Relaxed surfaces of Sr2Mg12Ag7 (P-6)

Miller indices refer to the conventional cell with roughly a = 11.1 Å, c = 4.5 Å. A slab's termination, or an adsorbate's site, needn't be the most stable one. Unless it was free, the lattice is the bulk crystal's, which may come from another functional.

A (12-31) slab (28 Ag, 48 Mg and 8 Sr atoms), relaxed in r2SCAN with the first 39 atoms held:
84
Lattice="11.9524 0 0 1.8466 14.0954 0 0 0 25.6629" pbc="T T F"
Ag 11.907 5.027 10.63
Mg 9.502 0.272 10.809
Ag 8.008 2.656 10.884
Sr 8.649 6.036 11.144
Mg 4.628 13.709 11.079
Mg 12.01 7.768 11.259
Mg 9.519 9.671 11.264
Mg 7.072 11.609 11.257
Mg 4.434 10.066 11.363
Mg 5.052 6.997 11.51
Mg 5.623 3.93 11.626
Sr 12.973 11.237 11.613
Mg 6.002 0.729 11.774
Ag 9.659 12.455 11.869
Ag 0.109 0.53 12.036
Mg 2.538 5.178 11.985
Ag 3.498 2.343 12.081
Mg 10.548 2.948 12.063
Ag 2.574 8.139 12.339
Ag 5.205 11.932 13.324
Mg 11.599 5.585 13.361
Ag 10.255 8.045 13.442
Mg 7.85 3.29 13.621
Ag 6.356 5.674 13.696
Mg 1.129 2.631 13.891
Sr 6.997 9.053 13.956
Mg 3.574 0.532 14.069
Mg 10.358 10.786 14.071
Mg 7.867 12.689 14.076
Mg 2.782 13.084 14.176
Mg 3.401 10.015 14.322
Sr 9.475 0.159 14.425
Mg 3.971 6.948 14.438
Mg 4.35 3.746 14.586
Ag 6.16 1.378 14.681
Ag 10.41 3.548 14.848
Mg 12.838 8.196 14.797
Ag 1.847 5.361 14.893
Mg 8.897 5.965 14.875
Mg 4.753 13.596 7.801
Ag 8.586 5.972 7.929
Ag 1.674 1.973 7.962
Mg 12.818 11.441 8.035
Ag 11.433 13.819 8.143
Sr 10.319 3.071 8.334
Mg 11.22 6.747 8.424
Mg 8.733 8.761 8.394
Mg 1.808 4.723 8.483
Mg 5.988 10.721 8.542
Mg 6.087 7.058 8.562
Mg 7.194 0.963 8.715
Mg 6.702 4.034 8.69
Sr 2.658 8.28 8.906
Mg 9.571 11.894 9.044
Ag 11.31 9.457 9.106
Ag 3.429 11.602 9.222
Mg 2.054 14.06 9.183
Mg 4.215 2.139 9.277
Ag 6.998 13.412 9.257
Ag 4.267 5.151 9.518
Ag 6.854 8.901 10.474
Mg 1.276 2.56 10.589
Ag 12.92 11.177 15.11
Ag 1.775 0.836 16.213
Mg 10.029 8.622 16.2
Ag 8.534 11.032 16.254
Mg 6.191 6.353 16.542
Ag 4.683 8.714 16.55
Mg 11.457 5.521 16.636
Sr 5.335 12.028 16.727
Mg 4.391 1.596 16.945
Mg 11.336 2.023 16.924
Mg 8.64 13.711 16.916
Mg 1.978 3.522 16.959
Mg 1.787 13.03 17.123
Sr 7.799 3.189 17.165
Mg 11.088 11.379 17.21
Ag 4.533 4.372 17.279
Mg 2.759 6.676 17.285
Mg 2.249 9.859 17.27
Ag 8.85 6.546 17.52
Ag 9.408 0.133 17.622
Ag 12.226 8.012 17.645
Mg 7.309 8.977 17.598

A (12-31) slab (28 Ag, 48 Mg and 8 Sr atoms), relaxed in r2SCAN with the first 42 atoms held:
84
Lattice="11.9524 0 0 1.8466 14.0954 0 0 0 25.6629" pbc="T T F"
Mg 4.753 13.596 6.551
Ag 1.674 1.973 6.712
Ag 8.586 5.972 6.679
Mg 12.818 11.441 6.785
Ag 11.433 13.819 6.893
Sr 10.319 3.071 7.084
Mg 8.733 8.761 7.144
Mg 1.808 4.723 7.233
Mg 11.22 6.747 7.174
Mg 6.087 7.058 7.312
Mg 5.988 10.721 7.292
Mg 6.702 4.034 7.44
Mg 7.194 0.963 7.465
Sr 2.658 8.28 7.656
Mg 9.571 11.894 7.794
Ag 11.31 9.457 7.856
Mg 2.054 14.06 7.933
Mg 4.215 2.139 8.027
Ag 3.429 11.602 7.972
Ag 6.998 13.412 8.007
Ag 4.267 5.151 8.268
Ag 6.854 8.901 9.224
Mg 1.276 2.56 9.339
Ag 11.907 5.027 9.38
Mg 9.502 0.272 9.559
Ag 8.008 2.656 9.634
Mg 4.628 13.709 9.829
Sr 8.649 6.036 9.894
Mg 12.01 7.768 10.009
Mg 9.519 9.671 10.014
Mg 7.072 11.609 10.007
Mg 4.434 10.066 10.113
Mg 5.052 6.997 10.26
Mg 5.623 3.93 10.376
Sr 12.973 11.237 10.363
Mg 6.002 0.729 10.524
Ag 9.659 12.455 10.619
Mg 2.538 5.178 10.735
Ag 0.109 0.53 10.786
Ag 3.498 2.343 10.831
Mg 10.548 2.948 10.813
Ag 2.574 8.139 11.089
Mg 11.625 5.554 12.108
Ag 5.219 11.932 12.078
Ag 10.259 8.028 12.197
Mg 7.811 3.249 12.349
Ag 6.352 5.655 12.505
Mg 1.104 2.556 12.732
Sr 7.001 9.046 12.672
Mg 10.362 10.781 12.807
Mg 7.878 12.659 12.833
Mg 3.614 0.527 12.865
Mg 2.839 13.142 12.925
Mg 3.447 10.001 13.094
Sr 9.475 0.159 13.159
Mg 4.362 3.653 13.22
Mg 4.008 6.918 13.204
Ag 6.208 1.326 13.521
Mg 12.851 8.166 13.452
Ag 10.349 3.511 13.571
Ag 1.894 5.246 13.646
Mg 8.9 5.948 13.578
Ag 12.952 11.185 13.829
Mg 10.042 8.612 14.912
Ag 1.813 0.822 15.02
Ag 8.56 11.02 15.003
Mg 11.479 5.476 15.343
Mg 6.26 6.391 15.321
Ag 4.708 8.706 15.317
Sr 5.356 12.013 15.493
Mg 4.422 1.618 15.725
Mg 11.346 2.013 15.653
Mg 8.665 13.678 15.705
Mg 1.995 3.494 15.794
Ag 4.525 4.425 15.835
Sr 7.814 3.199 15.907
Mg 11.12 11.349 15.947
Mg 1.805 13.013 15.862
Mg 2.741 6.676 16.014
Mg 2.239 9.83 15.991
Ag 8.92 6.542 16.253
Ag 9.433 0.114 16.366
Ag 12.213 7.98 16.354
Mg 7.357 8.987 16.362

A (12-31) slab with H added as an adsorbate (28 Ag, 1 H, 48 Mg and 8 Sr atoms), relaxed in r2SCAN with the first 42 atoms held:
85
Lattice="11.9524 0 0 1.8466 14.0954 0 0 0 25.6629" pbc="T T F"
Mg 4.753 13.596 6.551
Ag 1.674 1.973 6.712
Ag 8.586 5.972 6.679
Mg 12.818 11.441 6.785
Ag 11.433 13.819 6.893
Sr 10.319 3.071 7.084
Mg 8.733 8.761 7.144
Mg 1.808 4.723 7.233
Mg 11.22 6.747 7.174
Mg 6.087 7.058 7.312
Mg 5.988 10.721 7.292
Mg 6.702 4.034 7.44
Mg 7.194 0.963 7.465
Sr 2.658 8.28 7.656
Mg 9.571 11.894 7.794
Ag 11.31 9.457 7.856
Mg 2.054 14.06 7.933
Mg 4.215 2.139 8.027
Ag 3.429 11.602 7.972
Ag 6.998 13.412 8.007
Ag 4.267 5.151 8.268
Ag 6.854 8.901 9.224
Mg 1.276 2.56 9.339
Ag 11.907 5.027 9.38
Mg 9.502 0.272 9.559
Ag 8.008 2.656 9.634
Mg 4.628 13.709 9.829
Sr 8.649 6.036 9.894
Mg 12.01 7.768 10.009
Mg 9.519 9.671 10.014
Mg 7.072 11.609 10.007
Mg 4.434 10.066 10.113
Mg 5.052 6.997 10.26
Mg 5.623 3.93 10.376
Sr 12.973 11.237 10.363
Mg 6.002 0.729 10.524
Ag 9.659 12.455 10.619
Mg 2.538 5.178 10.735
Ag 0.109 0.53 10.786
Ag 3.498 2.343 10.831
Mg 10.548 2.948 10.813
Ag 2.574 8.139 11.089
Mg 11.633 5.558 12.105
Ag 5.221 11.927 12.077
Ag 10.271 8.031 12.196
Mg 7.826 3.27 12.338
Ag 6.351 5.647 12.51
Mg 1.112 2.581 12.711
Sr 7.003 9.049 12.679
Mg 3.61 0.527 12.849
Mg 10.377 10.77 12.793
Mg 7.881 12.67 12.833
Mg 2.824 13.127 12.917
Mg 3.457 10.018 13.117
Sr 9.445 0.161 13.178
Mg 4.359 3.665 13.245
Mg 4.015 6.932 13.192
Ag 6.207 1.345 13.494
Mg 12.88 8.151 13.463
Ag 10.36 3.518 13.563
Ag 1.908 5.247 13.643
Mg 8.9 5.965 13.568
Ag 12.948 11.171 13.853
Mg 10.105 8.606 14.931
Ag 1.781 0.825 14.955
Ag 8.594 10.992 14.97
Mg 11.492 5.457 15.35
Mg 6.241 6.371 15.318
Ag 4.727 8.728 15.311
Mg 11.347 2.017 15.645
Sr 5.42 12.087 15.571
Mg 4.41 1.522 15.717
Mg 8.628 13.658 15.715
Mg 2.024 3.476 15.76
Sr 7.86 3.228 15.893
Ag 4.589 4.325 15.9
Mg 11.111 11.395 15.949
Mg 1.809 13.022 15.861
Mg 2.806 6.639 16.012
Mg 2.258 9.823 16.01
Ag 8.918 6.54 16.237
Mg 7.375 8.977 16.334
Ag 9.411 0.142 16.354
Ag 12.284 7.922 16.364
H 6.88 13.967 16.547

A (12-31) slab with H added as an adsorbate (28 Ag, 1 H, 48 Mg and 8 Sr atoms), relaxed in r2SCAN with the first 42 atoms held:
85
Lattice="11.9524 0 0 1.8466 14.0954 0 0 0 25.6629" pbc="T T F"
Ag 9.408 0.133 6.791
Ag 12.226 8.012 6.768
Mg 7.309 8.977 6.815
Ag 8.85 6.546 6.893
Ag 4.533 4.372 7.134
Mg 2.759 6.676 7.128
Mg 2.249 9.859 7.143
Sr 7.799 3.189 7.248
Mg 11.088 11.379 7.203
Mg 1.787 13.03 7.29
Mg 4.391 1.596 7.468
Mg 11.336 2.023 7.489
Mg 1.978 3.522 7.453
Mg 8.64 13.711 7.496
Sr 5.335 12.028 7.686
Mg 11.457 5.521 7.777
Mg 6.191 6.353 7.871
Ag 4.683 8.714 7.863
Ag 1.775 0.836 8.2
Mg 10.029 8.622 8.213
Ag 8.534 11.032 8.159
Ag 12.92 11.177 9.303
Ag 1.847 5.361 9.52
Mg 8.897 5.965 9.537
Ag 10.41 3.548 9.565
Mg 12.838 8.196 9.616
Ag 6.16 1.378 9.732
Mg 4.35 3.746 9.827
Sr 9.475 0.159 9.988
Mg 3.971 6.948 9.975
Mg 3.401 10.015 10.09
Mg 2.782 13.084 10.237
Mg 3.574 0.532 10.344
Mg 10.358 10.786 10.342
Mg 7.867 12.689 10.337
Mg 1.129 2.631 10.522
Sr 6.997 9.053 10.457
Ag 6.356 5.674 10.717
Mg 7.85 3.29 10.792
Ag 10.255 8.045 10.971
Mg 11.599 5.585 11.052
Ag 5.205 11.932 11.089
Ag 2.598 8.189 12.078
Ag 3.473 2.358 12.331
Ag 12.009 0.525 12.445
Mg 10.502 2.968 12.373
Mg 2.52 5.23 12.462
Ag 9.701 12.474 12.47
Mg 6.047 0.766 12.638
Mg 5.607 3.971 12.79
Sr 12.971 11.279 12.783
Mg 5.075 7.047 12.891
Mg 12.013 7.803 13.09
Mg 9.478 9.698 13.099
Mg 4.414 10.148 13.086
Mg 7.105 11.669 13.088
Sr 8.662 6.087 13.314
Mg 4.529 13.681 13.307
Mg 9.413 0.332 13.628
Ag 7.962 2.733 13.634
Mg 1.249 2.628 13.838
Ag 11.836 5.062 13.802
Ag 6.844 8.968 13.961
Ag 4.248 5.208 14.872
Mg 4.196 2.212 15.108
Ag 6.951 13.482 15.1
Ag 11.261 9.551 15.222
Ag 3.374 11.68 15.209
Mg 0.15 0.051 15.282
Mg 9.518 11.966 15.308
Sr 2.592 8.305 15.546
Mg 7.113 1.03 15.774
Mg 6.67 4.123 15.77
Mg 5.968 10.844 15.829
Mg 1.769 4.888 15.925
Mg 6.072 7.112 15.853
Mg 11.267 6.849 16.003
Mg 8.73 8.822 16.02
Sr 10.263 3.113 16.107
Mg 12.75 11.508 16.342
Ag 11.363 13.879 16.29
Ag 1.646 2.111 16.458
Ag 8.608 6.045 16.494
Mg 4.726 13.723 16.58
H 1.147 6.597 16.695

A (12-31) slab with H added as an adsorbate (28 Ag, 1 H, 48 Mg and 8 Sr atoms), relaxed in r2SCAN with the first 42 atoms held:
85
Lattice="11.9524 0 0 1.8466 14.0954 0 0 0 25.6629" pbc="T T F"
Mg 4.753 13.596 6.551
Ag 1.674 1.973 6.712
Ag 8.586 5.972 6.679
Mg 12.818 11.441 6.785
Ag 11.433 13.819 6.893
Sr 10.319 3.071 7.084
Mg 8.733 8.761 7.144
Mg 1.808 4.723 7.233
Mg 11.22 6.747 7.174
Mg 6.087 7.058 7.312
Mg 5.988 10.721 7.292
Mg 6.702 4.034 7.44
Mg 7.194 0.963 7.465
Sr 2.658 8.28 7.656
Mg 9.571 11.894 7.794
Ag 11.31 9.457 7.856
Mg 2.054 14.06 7.933
Mg 4.215 2.139 8.027
Ag 3.429 11.602 7.972
Ag 6.998 13.412 8.007
Ag 4.267 5.151 8.268
Ag 6.854 8.901 9.224
Mg 1.276 2.56 9.339
Ag 11.907 5.027 9.38
Mg 9.502 0.272 9.559
Ag 8.008 2.656 9.634
Mg 4.628 13.709 9.829
Sr 8.649 6.036 9.894
Mg 12.01 7.768 10.009
Mg 9.519 9.671 10.014
Mg 7.072 11.609 10.007
Mg 4.434 10.066 10.113
Mg 5.052 6.997 10.26
Mg 5.623 3.93 10.376
Sr 12.973 11.237 10.363
Mg 6.002 0.729 10.524
Ag 9.659 12.455 10.619
Mg 2.538 5.178 10.735
Ag 0.109 0.53 10.786
Ag 3.498 2.343 10.831
Mg 10.548 2.948 10.813
Ag 2.574 8.139 11.089
Mg 11.641 5.548 12.132
Ag 5.236 11.918 12.079
Ag 10.272 8.038 12.194
Mg 7.812 3.24 12.334
Ag 6.369 5.642 12.534
Sr 7.022 9.048 12.686
Mg 1.105 2.57 12.761
Mg 10.377 10.802 12.8
Mg 7.9 12.671 12.834
Mg 3.634 0.517 12.85
Mg 2.853 13.122 12.903
Mg 3.453 9.993 13.103
Sr 9.501 0.188 13.186
Mg 4.361 3.64 13.174
Mg 4.029 6.917 13.207
Mg 12.862 8.169 13.449
Ag 6.213 1.334 13.537
Ag 10.335 3.502 13.54
Mg 8.939 5.952 13.599
Ag 1.916 5.239 13.678
Ag 12.961 11.197 13.854
Mg 10.073 8.657 14.905
Ag 1.83 0.824 14.971
Ag 8.574 11.052 15.01
Mg 6.312 6.436 15.339
Ag 4.726 8.734 15.32
Mg 11.492 5.328 15.438
Sr 5.37 12.032 15.515
Mg 4.41 1.653 15.711
Mg 11.378 2.095 15.7
Ag 4.498 4.501 15.728
Mg 8.681 13.713 15.72
Mg 1.999 3.496 15.847
Sr 7.787 3.236 15.891
Mg 11.116 11.436 15.943
Mg 1.819 13.061 15.868
Mg 2.771 6.725 16.014
Mg 2.206 9.823 16.003
Ag 9 6.576 16.26
Ag 12.205 7.887 16.331
Ag 9.456 0.189 16.382
Mg 7.394 9.018 16.376
H 12.157 3.729 16.537

A (10-10) slab (7 Ag, 12 Mg and 2 Sr atoms), relaxed in r2SCAN with the first 8 atoms held:
21
Lattice="4.4434 0 0 0 11.0958 0 0 0 23.6522" pbc="T T F"
Mg 0 3.179 10.177
Mg 0 7.836 10.318
Mg 2.222 5.403 10.906
Ag 2.222 2.62 11.795
Sr 0 0 12.106
Mg 2.222 8.112 12.493
Ag 0 6.331 12.666
Mg 0 3.621 13.203
Ag 0 1.989 7.811
Mg 2.222 3.943 8.005
Mg 2.222 7.236 8.239
Mg 0 10.201 8.36
Ag 0 5.537 8.765
Mg 2.222 1.109 9.255
Ag 2.222 9.492 9.912
Mg 2.222 1.795 14.553
Mg 0 8.359 14.625
Ag 2.222 10.036 14.599
Sr 2.222 5.499 15.147
Mg 0 0.083 15.849
Ag 0 2.917 15.798
